Relaxed point defects in Mo4N3 (Imm2)

Each is one defect in a periodic cell, named by the atoms that it adds and removes. Nearby atoms may have rearranged, and its site needn't be the most stable one. Unless it was free, the lattice is the bulk crystal's, which may come from another functional.

Ta in place of one Mo atom (Mo47N36Ta), relaxed in r2SCAN:
84
Lattice="0 -7.0982 -7.4926 8.5649 7.0982 0 17.1298 14.1965 14.9853" pbc="T T T"
Mo 1.425 -4.994 -6.197
Mo 5.709 -0.001 -4.879
N 2.852 -2.126 -4.596
N 5.711 -2.129 -4.595
N 8.565 2.123 -4.585
Mo 1.45 -3.522 -3.756
Mo 12.841 3.551 -3.736
N 4.279 -0.005 -3.282
N 7.141 0.013 -3.271
Mo 5.711 -1.45 -2.455
Mo 2.857 -1.444 -2.455
Mo 5.69 1.444 -2.457
Ta 8.565 1.43 -2.451
Mo 12.847 3.55 -1.128
Mo 7.137 3.559 -1.121
Mo 9.993 3.559 -1.121
N 4.273 1.421 -0.847
N 7.132 1.413 -0.838
N 9.998 1.413 -0.838
N 9.992 5.681 -0.849
N 12.853 5.677 -0.847
Mo 11.418 7.102 0.005
Mo 14.263 7.096 -0.001
N 5.71 3.548 0.471
N 11.419 3.548 0.471
N 8.565 3.553 0.467
Mo 4.281 2.102 1.293
Mo 7.135 2.1 1.294
Mo 9.994 2.1 1.294
Mo 7.136 4.993 1.295
Mo 9.994 4.993 1.295
Mo 12.842 4.992 1.292
Mo 8.565 7.093 2.6
Mo 11.421 7.098 2.614
Mo 14.274 7.099 2.611
N 8.565 4.971 2.899
N 11.419 4.969 2.898
N 14.278 4.972 2.897
N 11.421 9.226 2.893
N 14.278 9.226 2.896
N 17.13 9.225 2.89
Mo 15.703 10.644 3.754
Mo 18.556 10.644 3.754
N 9.989 7.111 4.221
N 12.851 7.094 4.211
N 15.702 7.101 4.213
Mo 8.565 5.628 5.044
Mo 11.419 5.648 5.038
Mo 14.273 5.654 5.037
Mo 11.44 8.543 5.036
Mo 14.275 8.546 5.037
Mo 17.13 8.544 5.035
Mo 15.701 10.643 6.366
Mo 18.559 10.643 6.366
N 12.857 8.519 6.646
N 15.705 8.52 6.642
N 18.555 8.52 6.642
N 15.703 12.774 6.647
N 18.557 12.774 6.647
N 21.406 12.775 6.645
Mo 17.13 7.101 7.491
Mo 17.13 14.18 7.507
Mo 19.997 14.194 7.492
Mo 22.842 14.2 7.498
N 14.273 10.65 7.964
N 17.13 10.644 7.964
N 19.987 10.65 7.964
Mo 12.849 9.2 8.785
Mo 15.705 9.202 8.788
Mo 15.701 12.096 8.778
Mo 18.559 12.096 8.778
Mo 21.418 12.09 8.784
Mo 17.13 14.196 10.109
Mo 19.986 14.198 10.104
N 17.13 12.062 10.396
N 19.982 16.324 10.389
N 22.839 16.324 10.386
Mo 15.68 10.674 11.229
Mo 21.419 17.748 11.249
N 18.558 14.2 11.705
Mo 17.13 12.757 12.528
Mo 19.985 15.644 12.529
Mo 21.412 17.746 13.858
N 24.268 19.877 14.136

Ta in place of one N atom (Mo48N35Ta), relaxed in r2SCAN:
84
Lattice="0 -7.0982 -7.4926 8.5649 7.0982 0 17.1298 14.1965 14.9853" pbc="T T T"
Mo 1.654 -5.103 -6.335
Mo 5.694 -0.003 -4.877
Mo 8.565 0.053 -4.886
N 2.944 -2.095 -4.643
N 5.746 -2.118 -4.599
Mo 10.501 3.559 -3.475
N 4.282 -0.012 -3.27
N 7.16 0.038 -3.284
Mo 5.726 -1.46 -2.449
Mo 2.884 -1.416 -2.423
Mo 5.681 1.42 -2.421
Mo 8.565 1.455 -2.423
Mo 7.151 3.541 -1.043
Mo 9.979 3.541 -1.043
N 12.869 5.658 -0.852
N 4.279 1.414 -0.849
N 7.119 1.405 -0.81
N 10.011 1.405 -0.81
N 9.99 5.663 -0.823
Mo 11.433 7.037 0.002
Mo 14.273 7.091 -0.001
N 5.713 3.548 0.478
N 8.565 3.543 0.542
N 11.417 3.548 0.478
Mo 4.346 2.092 1.281
Mo 7.157 2.083 1.315
Mo 9.972 2.083 1.315
Mo 7.15 4.996 1.319
Mo 9.98 4.996 1.319
Mo 12.817 4.995 1.281
Mo 11.436 7.095 2.616
Mo 14.262 7.086 2.605
N 14.185 5.003 2.849
N 8.565 4.988 2.913
N 11.384 4.98 2.893
N 11.565 9.186 2.872
N 14.333 9.2 2.896
N 17.13 9.226 2.911
Mo 4.448 3.531 3.698
Mo 12.682 3.531 3.698
Mo 15.729 10.636 3.772
Mo 18.53 10.636 3.772
N 9.969 7.136 4.209
N 12.848 7.086 4.223
N 15.696 7.058 4.205
Mo 11.403 5.638 5.043
Mo 8.565 5.671 5.036
Mo 14.287 8.537 5.039
Mo 17.13 8.52 5.014
Mo 14.246 5.682 5.07
Mo 11.449 8.518 5.072
Mo 12.838 10.639 6.34
Mo 15.7 10.635 6.37
Mo 18.56 10.635 6.37
N 12.85 8.512 6.643
N 15.724 8.494 6.594
N 18.536 8.494 6.594
N 21.39 12.756 6.641
N 15.711 12.762 6.654
N 18.549 12.762 6.654
Mo 22.827 14.136 7.495
Mo 17.13 14.182 7.501
Mo 19.986 14.189 7.492
N 14.208 10.656 7.927
N 20.051 10.656 7.927
N 17.13 10.59 7.986
Mo 15.476 9.093 8.651
Mo 12.784 9.19 8.773
Mo 15.642 12.085 8.78
Mo 18.618 12.085 8.78
Mo 21.442 12.093 8.773
Mo 17.13 14.175 10.093
Mo 19.998 14.185 10.098
Ta 17.13 10.067 10.178
N 17.13 12.18 10.27
N 19.927 16.298 10.388
N 22.694 16.285 10.365
Mo 23.759 17.755 11.51
N 18.563 14.156 11.698
Mo 17.13 12.693 12.513
Mo 19.972 15.635 12.532
Mo 21.422 17.737 13.833
N 24.27 19.859 14.162
Mo 17.13 14.177 14.934

Pd in place of one Mo atom (Mo47N36Pd), relaxed in r2SCAN:
84
Lattice="0 -7.0982 -7.4926 8.5649 7.0982 0 17.1298 14.1965 14.9853" pbc="T T T"
Mo 1.421 -4.998 -6.189
Mo 5.713 0.002 -4.891
N 2.857 -2.125 -4.6
N 5.72 -2.126 -4.606
N 8.567 2.142 -4.57
Mo 10.002 3.553 -3.742
N 4.292 0.002 -3.29
N 7.129 0.002 -3.268
Mo 2.882 -1.461 -2.471
Mo 5.719 -1.441 -2.454
Mo 5.719 1.445 -2.454
Mo 8.568 1.446 -2.429
Mo 7.137 3.553 -1.131
Mo 9.999 3.553 -1.131
N 4.283 1.422 -0.852
N 10.094 5.618 -0.918
N 12.848 5.679 -0.852
N 7.139 1.419 -0.836
N 9.997 1.418 -0.835
Mo 2.833 0.002 -0.038
Mo 14.265 7.1 0.008
Pd 8.569 7.099 0.136
N 5.711 3.557 0.478
N 8.568 3.571 0.47
N 11.425 3.557 0.477
Mo 4.281 2.111 1.29
Mo 7.139 2.102 1.3
Mo 9.997 2.104 1.3
Mo 7.149 4.999 1.304
Mo 9.986 5 1.304
Mo 12.846 4.991 1.29
Mo 11.423 7.1 2.601
Mo 14.278 7.1 2.611
Mo 8.568 7.1 2.701
N 8.567 4.96 2.923
N 11.416 4.973 2.886
N 14.279 4.973 2.893
N 11.416 9.227 2.886
N 14.279 9.227 2.893
N 17.133 9.225 2.919
Mo 12.85 10.649 3.756
Mo 15.698 10.646 3.751
Mo 18.567 10.646 3.751
N 10.006 7.1 4.224
N 12.843 7.1 4.204
N 15.718 7.1 4.221
Mo 14.254 5.638 5.023
Mo 11.417 5.656 5.039
Mo 11.417 8.544 5.039
Mo 14.254 8.562 5.022
Mo 8.568 5.656 5.064
Mo 17.133 8.532 5.071
Mo 12.85 10.649 6.368
Mo 15.702 10.647 6.362
Mo 18.564 10.647 6.362
N 12.852 8.521 6.641
N 15.607 8.582 6.575
N 18.659 8.582 6.575
N 21.417 12.777 6.641
N 15.703 12.781 6.657
N 18.562 12.782 6.658
Mo 14.301 7.1 7.454
Mo 17.132 14.198 7.513
Mo 20.003 14.198 7.5
N 14.276 10.643 7.97
N 17.133 10.629 7.963
N 19.99 10.643 7.97
Mo 12.855 9.208 8.782
Mo 15.714 9.2 8.796
Mo 15.704 12.098 8.793
Mo 18.562 12.096 8.793
Mo 21.42 12.09 8.782
Mo 17.133 14.198 10.122
Mo 19.987 14.198 10.103
N 17.133 12.073 10.411
N 19.986 16.325 10.385
N 22.85 16.326 10.379
Mo 15.699 10.651 11.244
Mo 21.414 17.747 11.248
N 18.547 14.198 11.715
Mo 20.012 15.661 12.514
Mo 17.133 12.767 12.564
Mo 21.415 17.747 13.86
N 24.172 19.815 14.068

Pd in place of one N atom (Mo48N35Pd), relaxed in r2SCAN:
84
Lattice="0 -7.0982 -7.4926 8.5649 7.0982 0 17.1298 14.1965 14.9853" pbc="T T T"
Mo 1.581 -5.024 -6.354
Mo 5.721 0.018 -4.883
N 2.93 -2.071 -4.641
N 5.737 -2.109 -4.607
Pd 8.569 2.377 -4.497
Mo 10.34 3.671 -3.578
N 4.298 0.019 -3.283
N 7.173 -0.01 -3.26
Mo 5.717 -1.445 -2.458
Mo 2.89 -1.398 -2.436
Mo 5.724 1.465 -2.447
Mo 8.568 1.332 -2.267
Mo 12.833 3.552 -1.154
Mo 7.154 3.547 -1.077
Mo 9.981 3.548 -1.077
N 4.288 1.432 -0.868
N 12.871 5.678 -0.851
N 7.111 1.401 -0.782
N 10.026 1.403 -0.783
N 9.998 5.678 -0.821
Mo 2.873 -0.011 -0.013
Mo 5.715 -0.011 -0.012
N 5.71 3.548 0.468
N 8.568 3.541 0.52
N 11.427 3.548 0.468
Mo 4.317 2.108 1.267
Mo 7.154 2.08 1.316
Mo 9.982 2.079 1.316
Mo 7.146 4.981 1.302
Mo 9.99 4.981 1.302
Mo 12.821 5.004 1.27
Mo 8.568 7.025 2.613
Mo 11.415 7.117 2.609
Mo 14.256 7.106 2.589
N 8.568 4.931 2.911
N 11.398 4.99 2.885
N 14.204 5.027 2.853
N 11.503 9.238 2.861
N 14.302 9.217 2.888
N 17.133 9.215 2.916
Mo 4.371 3.551 3.693
Mo 12.765 3.553 3.695
Mo 15.695 10.638 3.756
Mo 18.571 10.638 3.755
N 9.964 7.088 4.232
N 12.837 7.117 4.209
N 15.681 7.089 4.214
Mo 11.418 5.653 5.035
Mo 17.133 8.529 5.019
Mo 11.413 8.562 5.046
Mo 14.276 8.554 5.024
Mo 8.568 5.632 5.059
Mo 14.245 5.699 5.055
Mo 15.702 10.65 6.35
Mo 18.563 10.649 6.349
N 12.848 8.528 6.626
N 15.712 8.501 6.604
N 18.554 8.501 6.604
N 21.395 12.776 6.642
N 15.7 12.755 6.653
N 18.565 12.753 6.653
Mo 11.418 7.087 7.481
Mo 14.265 7.087 7.479
Mo 17.136 14.131 7.576
N 17.132 10.587 7.945
N 14.236 10.673 7.932
N 20.028 10.673 7.932
Mo 15.556 9.173 8.632
Mo 12.819 9.207 8.76
Mo 15.698 12.086 8.793
Mo 18.568 12.085 8.794
Mo 21.444 12.103 8.762
Mo 17.132 14.166 10.134
Mo 20.01 14.205 10.082
N 17.131 12.054 10.425
N 19.964 16.316 10.38
N 22.764 16.336 10.353
Mo 23.928 17.867 11.404
N 18.583 14.187 11.708
Mo 17.133 12.729 12.53
Mo 19.99 15.653 12.517
Mo 21.432 17.749 13.831
N 24.266 19.873 14.164
Mo 17.131 14.171 14.953
